Relaxed point defects in Mg3Ag6Ga (P21/m)

Each is one defect in a periodic cell, named by the atoms that it adds and removes. Nearby atoms may have rearranged, and its site needn't be the most stable one. Unless it was free, the lattice is the bulk crystal's, which may come from another functional.

One Ag vacancy (Ag47Ga8Mg24), relaxed in r2SCAN:
79
Lattice="-4.2146 0 -9.5429 3.6171 -9.462 -9.4067 -3.6171 -9.462 9.4067" pbc="T T T"
Mg -1.611 -8.279 -15.288
Ag -0.484 -10.597 -14.037
Ga 0.74 -8.279 -13.051
Ag -1.821 -13.007 -12.518
Ag -1.907 -8.279 -12.516
Ag -0.9 -10.589 -11.148
Ag -0.9 -5.969 -11.148
Ag -3.691 -15.401 -10.331
Ag -3.608 -10.624 -10.335
Ag -3.608 -5.934 -10.335
Ag -3.691 -1.158 -10.331
Mg -1.97 -8.279 -9.654
Mg -2.089 -13.016 -9.621
Mg -2.089 -3.542 -9.621
Mg 1.463 -10.551 -9.385
Ag -1.17 -15.375 -8.26
Ag -1.178 -10.635 -8.285
Ag -1.178 -5.923 -8.285
Ag 0.367 -13.008 -7.85
Ag 0.365 -8.279 -7.84
Mg -3.847 -15.373 -7.493
Mg -3.852 -10.655 -7.49
Mg -3.852 -5.903 -7.49
Mg -3.847 -1.185 -7.493
Ag -2.387 -13.005 -6.778
Ag -2.403 -8.279 -6.771
Ag -2.387 -3.553 -6.778
Ag -2.441 -17.741 -6.663
Ag 1.23 -10.638 -6.471
Ag 1.23 -5.921 -6.471
Mg -5.207 -13.031 -5.901
Mg -5.222 -8.279 -5.882
Mg -5.207 -3.528 -5.901
Ga -1.426 -15.396 -5.573
Ga -1.421 -10.656 -5.568
Ga -1.421 -5.902 -5.568
Ag -0.094 -13.039 -4.92
Ag -0.117 -8.279 -4.903
Ag -0.094 -3.519 -4.92
Ag -4.101 -15.424 -4.63
Ag -4.14 -10.65 -4.616
Ag -4.14 -5.908 -4.616
Ga -2.796 -13.01 -4.007
Ga -2.82 -8.279 -3.998
Ga -2.796 -3.548 -4.007
Mg 0.993 -10.653 -3.674
Mg 0.993 -5.905 -3.674
Mg 0.992 -15.391 -3.634
Ag -5.438 -13.014 -3.111
Ag -5.486 -8.279 -3.069
Ag -1.779 -15.338 -2.815
Ag -1.814 -10.642 -2.8
Ag -1.814 -5.916 -2.8
Ag -1.779 -1.221 -2.815
Mg -0.515 -17.741 -1.98
Mg -0.342 -12.989 -2.048
Mg -0.38 -8.279 -2.035
Mg -0.342 -3.569 -2.048
Ag -4.584 -10.653 -1.697
Ag -4.584 -5.905 -1.697
Ag -3.023 -13.027 -1.296
Ag -3.054 -8.279 -1.287
Ag -3.023 -3.531 -1.296
Mg -5.723 -8.279 -0.175
Mg -2.154 -15.47 0.022
Mg -2.098 -10.641 0.056
Mg -2.098 -5.917 0.056
Ag -0.556 -13.025 0.775
Ag -0.507 -8.279 0.793
Ag -0.556 -3.533 0.775
Ag -0.525 -17.741 0.851
Ag -4.787 -10.645 1.146
Ag -3.25 -13.012 1.557
Ag -3.246 -8.279 1.581
Ag -2.383 -10.651 2.971
Ag -2.383 -5.908 2.971
Ga -5.043 -10.625 3.834
Ag -3.734 -8.279 4.518
Mg -2.626 -10.629 5.773
